Relaxed point defects in YF3 (Pnma)

Each is one defect in a periodic cell, named by the atoms that it adds and removes. Nearby atoms may have rearranged, and its site needn't be the most stable one. Unless it was free, the lattice is the bulk crystal's, which may come from another functional.

One interstitial Be atom (BeF72Y24, charge -4), loosely relaxed in r2SCAN:
97
Lattice="6.3779 -6.8623 4.3746 -6.3779 -6.8623 -4.3746 6.3779 0 -8.7491" pbc="T T T"
F 2.212 -6.259 -11.271
Y 2.437 -8.546 -10.556
F 2.762 -3.76 -9.685
F 1.096 -7.331 -9.239
Y 0.977 -4.853 -9.025
Y 5.618 -1.649 -9.041
Y 5.683 -8.635 -8.928
F 3.287 -5.788 -8.87
F 5.384 -13.233 -8.299
F 3.353 -8.648 -8.341
F 5.286 -3.986 -8.33
F -1.072 -6.555 -8.156
F 5.53 -6.529 -8.094
F 5.291 -10.726 -7.981
F 2.049 -10.819 -7.12
F 8.558 -6.411 -7.109
F 2.152 -4.104 -7.078
F 8.588 -3.846 -7.044
Y 3.908 -12.173 -6.88
F 0.137 -8.661 -6.947
F 2.118 -6.557 -6.881
Y -2.262 -5.232 -6.883
F 6.549 -1.733 -6.916
Be 6.42 -9.99 -6.784
Y 4.005 -5.285 -6.817
Y 8.461 -8.829 -6.453
Y 2.236 -1.879 -6.493
Y 2.319 -8.638 -6.285
F 6.243 -5.005 -6.216
F 5.848 -12.528 -6.018
F -2.063 -7.39 -5.973
F 4.259 -7.379 -6.009
F -0.241 -5.22 -6.004
F 4.2 -3.094 -6.013
F 4.034 -0.558 -5.988
F 4.026 -10.027 -5.902
F 7.278 -7.157 -5.146
F -3.382 -5.442 -5.061
F 1.022 -9.935 -4.914
F 1.141 -3.067 -4.918
F 7.46 -3.005 -4.901
F 3 -12.138 -4.839
F 1.023 -7.376 -4.843
F -5.205 -7.348 -4.8
F 9.432 -5.177 -4.754
F 3.102 -5.193 -4.699
Y 5.532 -1.697 -4.679
Y -0.824 -8.601 -4.575
Y 5.535 -8.646 -4.61
Y 7.176 -5.167 -4.176
Y 0.868 -12.092 -4.085
F 7.65 -9.249 -4.072
Y 0.869 -5.207 -4.128
F 3.267 -8.584 -3.99
F -3.01 -8.599 -3.888
F 5.317 -6.386 -3.851
F -1.026 -10.76 -3.777
F 5.455 -10.78 -3.784
F 10.013 -8.537 -3.842
F -0.897 -3.914 -3.817
F 5.349 -3.858 -3.819
F 3.466 -1.834 -3.824
F -1.044 -6.43 -3.739
F 2.253 -10.784 -2.858
F 8.389 -6.552 -2.852
F 2.212 -13.401 -2.8
F 2.17 -6.452 -2.721
F 2.162 -3.886 -2.69
F 0.229 -8.55 -2.637
F 0.342 -1.622 -2.627
Y 4.042 -5.161 -2.452
F 6.285 -8.554 -2.317
Y -2.163 -5.07 -2.124
Y 2.415 -8.601 -1.935
Y 2.426 -1.734 -1.867
F -0.077 -12.111 -1.841
F 6.216 -5.185 -1.756
F -1.654 -2.878 -1.82
F -2.024 -7.377 -1.664
F 4.243 -7.274 -1.676
F 0.037 -5.207 -1.745
F -2.059 -9.955 -1.556
F 4.222 -9.934 -1.602
F 4.268 -3.076 -1.552
F 1.027 -9.986 -0.884
F 1.13 -7.323 -0.557
F 7.488 -7.348 -0.558
F 1.098 -3.028 -0.495
F 3.081 -5.147 -0.373
Y 5.546 -8.635 -0.206
Y 1.052 -11.88 0.289
F 3.339 -8.44 0.286
Y 0.9 -5.15 0.337
F 5.344 -6.463 0.495
F 2.906 -10.732 1.019
Y 4.076 -5.221 1.95
F 4.306 -7.284 2.693

One interstitial Be atom (BeF72Y24, charge -3, atomic moments summing to 0.7 μB), loosely relaxed in r2SCAN:
97
Lattice="6.3779 -6.8623 4.3746 -6.3779 -6.8623 -4.3746 6.3779 0 -8.7491" pbc="T T T"
F 2.194 -6.264 -11.269
Y 2.416 -8.56 -10.573
F 2.744 -3.798 -9.682
F 1.092 -7.332 -9.241
Y 5.646 -8.583 -9.002
Y 0.993 -4.937 -8.98
Y 5.615 -1.666 -9.044
F 3.279 -5.806 -8.868
F 3.363 -8.647 -8.351
F 5.391 -13.237 -8.301
F 5.278 -3.967 -8.34
F -1.056 -6.545 -8.161
F 5.518 -6.518 -8.106
F 5.392 -10.698 -7.997
F 2.071 -10.812 -7.112
F 8.559 -6.415 -7.104
F 2.14 -4.103 -7.085
F 8.579 -3.851 -7.04
Y 3.914 -12.176 -6.886
F 0.145 -8.666 -6.944
F 2.104 -6.556 -6.888
Y -2.26 -5.228 -6.887
F 6.543 -1.73 -6.923
Be 6.384 -9.976 -6.799
Y 4.007 -5.279 -6.815
Y 2.23 -1.878 -6.506
Y 8.569 -8.784 -6.395
Y 2.328 -8.639 -6.287
F 6.24 -5.013 -6.216
F 5.853 -12.519 -6.023
F 4.109 -10.012 -5.956
F -2.06 -7.391 -5.983
F 4.257 -7.376 -6.008
F -0.239 -5.22 -6.008
F 4.188 -3.084 -6.035
F 4.034 -0.558 -6.012
F 7.302 -7.164 -5.139
F -3.357 -5.447 -5.031
F 1.044 -9.933 -4.903
F 1.126 -3.065 -4.927
F 7.453 -3.002 -4.897
F 3.022 -12.103 -4.827
F 1.038 -7.39 -4.826
F -5.207 -7.339 -4.804
F 3.099 -5.198 -4.703
F 9.451 -5.161 -4.745
Y 5.521 -1.703 -4.674
Y -0.819 -8.608 -4.582
Y 5.537 -8.626 -4.605
Y 7.178 -5.156 -4.171
Y 0.875 -12.087 -4.095
F 7.632 -9.277 -4.12
Y 0.868 -5.21 -4.126
F 3.3 -8.615 -3.98
F -3.013 -8.598 -3.895
F 9.97 -8.531 -3.903
F -1.017 -10.764 -3.782
F 5.476 -10.784 -3.81
F 5.322 -6.403 -3.85
F -0.922 -3.919 -3.811
F 5.339 -3.866 -3.83
F 3.456 -1.829 -3.838
F -1.033 -6.444 -3.737
F 8.392 -6.544 -2.851
F 2.208 -13.392 -2.791
F 2.216 -10.785 -2.795
F 2.17 -6.463 -2.718
F 2.159 -3.892 -2.692
F 0.209 -8.59 -2.592
F 0.326 -1.633 -2.607
Y 4.04 -5.164 -2.449
F 6.289 -8.545 -2.344
Y -2.18 -5.07 -2.152
Y 2.414 -8.609 -1.919
Y 2.432 -1.742 -1.879
F -0.071 -12.086 -1.817
F 6.224 -5.184 -1.767
F -1.729 -2.848 -1.839
F -2.042 -7.372 -1.677
F 4.241 -7.283 -1.661
F 0.014 -5.199 -1.742
F -2.066 -9.946 -1.565
F 4.228 -9.932 -1.601
F 4.27 -3.077 -1.558
F 1.048 -9.945 -0.732
F 7.494 -7.351 -0.561
F 1.13 -7.314 -0.554
F 1.097 -3.023 -0.494
F 3.084 -5.147 -0.365
Y 5.558 -8.633 -0.209
Y 1.05 -11.963 0.254
F 3.349 -8.444 0.322
Y 0.896 -5.148 0.336
F 5.361 -6.464 0.512
F 2.816 -10.72 1.043
Y 4.073 -5.21 1.936
F 4.286 -7.273 2.706

One interstitial Be atom (BeF72Y24, charge -1, atomic moments summing to 0.7 μB), loosely relaxed in r2SCAN:
97
Lattice="6.3779 -6.8623 4.3746 -6.3779 -6.8623 -4.3746 6.3779 0 -8.7491" pbc="T T T"
Y 2.323 -8.643 -10.542
F 1.064 -7.209 -9.355
F 3.052 -5.123 -9.084
Y 5.537 -8.56 -9.004
Y 5.58 -1.704 -9.007
F -1.05 -6.231 -8.47
Y 0.865 -5.114 -8.464
F 3.307 -8.59 -8.316
F 5.232 -10.675 -8.154
F 5.336 -6.4 -8.231
F 5.354 -3.848 -8.209
F 8.609 -10.807 -7.075
F 2.137 -10.728 -7.083
F 0.414 -8.594 -7.13
F 8.516 -6.467 -7.066
F 2.176 -6.412 -7.085
F 2.144 -3.854 -7.062
F 8.481 -3.921 -6.978
F 6.583 -1.662 -6.998
F 6.532 -8.59 -6.934
F -1.807 -7.737 -6.863
Y 3.975 -12.016 -6.792
Y 4.044 -5.128 -6.823
Y 8.753 -8.599 -6.279
Y 2.326 -1.715 -6.311
F 6.279 -11.954 -6.215
Y 2.383 -8.579 -6.229
F -0.12 -5.233 -6.222
F 6.224 -5.171 -6.146
F 4.297 -2.988 -6.051
F 4.25 -9.882 -5.975
F 4.289 -7.293 -6.039
F 4.211 -0.441 -6.041
F 1.043 -7.298 -4.959
F -5.435 -7.208 -4.987
F 0.993 -3.019 -4.962
F 7.457 -9.858 -4.903
F 0.975 -9.829 -4.929
F 7.429 -7.293 -4.89
F 7.315 -3.013 -4.908
F 2.99 -11.991 -4.803
F 3.091 -5.164 -4.782
F 9.384 -5.164 -4.732
Y 5.551 -8.566 -4.633
Y -0.971 -8.452 -4.604
Be -3.168 -6.454 -4.455
Y 5.447 -1.651 -4.51
F 3.137 -1.82 -4.177
Y 0.799 -11.965 -4.106
Y 0.913 -5.147 -4.148
Y 7.181 -5.131 -4.074
F 3.338 -8.56 -3.97
F 9.707 -8.586 -3.996
F -1.069 -10.733 -3.81
F 5.358 -10.665 -3.789
F 5.311 -6.42 -3.817
F 11.622 -6.414 -3.814
F -1.005 -3.91 -3.826
F 5.262 -3.835 -3.772
F -2.952 -8.821 -3.661
F -0.603 -6.521 -3.396
F -4.089 -6.522 -3.038
F 2.154 -13.316 -2.853
F 2.143 -10.696 -2.794
F 2.178 -3.895 -2.752
F 2.173 -6.46 -2.732
F 8.479 -6.429 -2.707
F 6.501 -8.57 -2.588
F 0.126 -1.732 -2.586
Y 4.047 -12.102 -2.473
F 0.125 -8.71 -2.502
Y 4.018 -5.157 -2.392
Y -2.14 -5.152 -2.285
Y 2.368 -1.661 -1.997
Y 2.332 -8.613 -1.909
F 6.233 -5.141 -1.799
F -0.189 -11.956 -1.743
F 0.012 -4.974 -1.672
F -2.091 -2.95 -1.652
F 4.207 -9.932 -1.602
F -2.193 -7.313 -1.56
F 4.235 -7.33 -1.632
F -2.148 -9.921 -1.529
F 4.17 -3.051 -1.528
F 2.567 -11.967 -0.693
F 7.36 -7.289 -0.564
F 1.052 -7.28 -0.537
F 1.141 -2.93 -0.485
F 1.027 -9.839 -0.44
Y 5.522 -8.604 -0.25
F 3.045 -5.179 -0.33
Y 0.872 -5.122 0.332
Y 0.674 -11.932 0.368
F 3.32 -8.591 0.407
F 5.314 -6.429 0.555
Y 4.028 -5.147 1.946
F 4.248 -7.284 2.736

One interstitial Be atom (BeF72Y24, charge +1, atomic moments summing to 0.8 μB), loosely relaxed in r2SCAN:
97
Lattice="6.3779 -6.8623 4.3746 -6.3779 -6.8623 -4.3746 6.3779 0 -8.7491" pbc="T T T"
F 1.95 -6.576 -11.557
Y 2.331 -8.639 -10.506
F 1.049 -7.296 -9.243
Y 5.565 -8.552 -9.045
F 3.017 -5.134 -9.027
Y 5.556 -1.668 -8.975
F 3.319 -8.608 -8.37
Y 0.821 -5.142 -8.444
F -1.075 -6.44 -8.266
F 5.33 -6.379 -8.307
F 5.337 -3.873 -8.297
F 5.254 -10.679 -8.233
F 8.64 -10.812 -7.104
F 2.12 -10.731 -7.081
F 2.141 -6.442 -7.072
F 8.529 -6.413 -7.072
F 2.109 -3.875 -7.051
F 8.556 -3.812 -7.092
F 6.535 -8.587 -6.975
F 0.124 -8.588 -6.929
F 6.516 -1.752 -6.897
Y 3.987 -12.006 -6.828
Y 4.034 -5.146 -6.823
Y 2.387 -8.589 -6.291
Y 8.738 -8.581 -6.31
Y 2.329 -1.724 -6.316
F 6.229 -11.972 -6.187
F -0.165 -5.177 -6.213
F 6.254 -5.132 -6.2
F 4.284 -7.305 -6.083
F 4.251 -3.005 -6.069
F 4.226 -0.436 -6.052
F 4.25 -9.87 -6.041
F -2.144 -7.278 -6.049
F -5.361 -7.267 -4.982
F 1.093 -9.883 -4.905
F 7.452 -9.877 -4.925
F 1.127 -7.33 -4.92
F 7.437 -7.3 -4.913
F -3.558 -5.488 -4.94
F 1.044 -3.005 -4.902
F 3.049 -11.996 -4.765
F 3.075 -5.161 -4.784
F 9.404 -5.114 -4.761
F 7.399 -3.023 -4.849
Y -0.745 -8.597 -4.705
Y 5.558 -8.58 -4.666
Y 5.511 -1.726 -4.659
Y 0.875 -5.168 -4.154
Y 0.813 -12.028 -4.117
Y 7.194 -5.169 -4.089
F 3.364 -8.607 -3.992
F 9.705 -8.579 -3.979
F -3.048 -8.168 -3.973
F 3.321 -1.733 -4.039
F -1.05 -10.712 -3.864
F 5.321 -10.723 -3.866
Be -3.207 -6.586 -3.871
F 5.317 -6.436 -3.855
F -0.909 -6.512 -3.816
F 11.684 -6.4 -3.823
F -1.038 -3.921 -3.803
F 5.288 -3.857 -3.823
F 2.129 -13.339 -2.829
F 2.188 -6.457 -2.752
F 2.174 -3.872 -2.766
F 2.11 -10.753 -2.709
F 8.492 -6.428 -2.713
Y 4.007 -12.017 -2.571
F 0.16 -8.605 -2.567
F 6.504 -8.616 -2.597
F 0.12 -1.743 -2.604
Y 4.028 -5.163 -2.441
Y -2.073 -5.058 -2.085
Y 2.291 -1.734 -2.048
Y 2.363 -8.584 -1.932
F -0.157 -11.973 -1.775
F 0.119 -5.156 -1.806
F 6.227 -5.138 -1.807
F -2.113 -9.83 -1.699
F 4.262 -7.329 -1.662
F -2.096 -2.864 -1.653
F 4.201 -9.947 -1.615
F -2.197 -7.298 -1.607
F 4.167 -2.958 -1.582
F 7.393 -7.314 -0.564
F 1.067 -9.852 -0.494
F 1.084 -7.295 -0.523
F 1.11 -2.953 -0.515
F 3.071 -5.15 -0.372
Y 5.521 -8.622 -0.273
Y 0.727 -11.911 0.333
Y 0.898 -5.131 0.308
F 3.327 -8.572 0.384
F 5.322 -6.438 0.541
Y 4.05 -5.151 1.932
F 4.242 -7.254 2.753
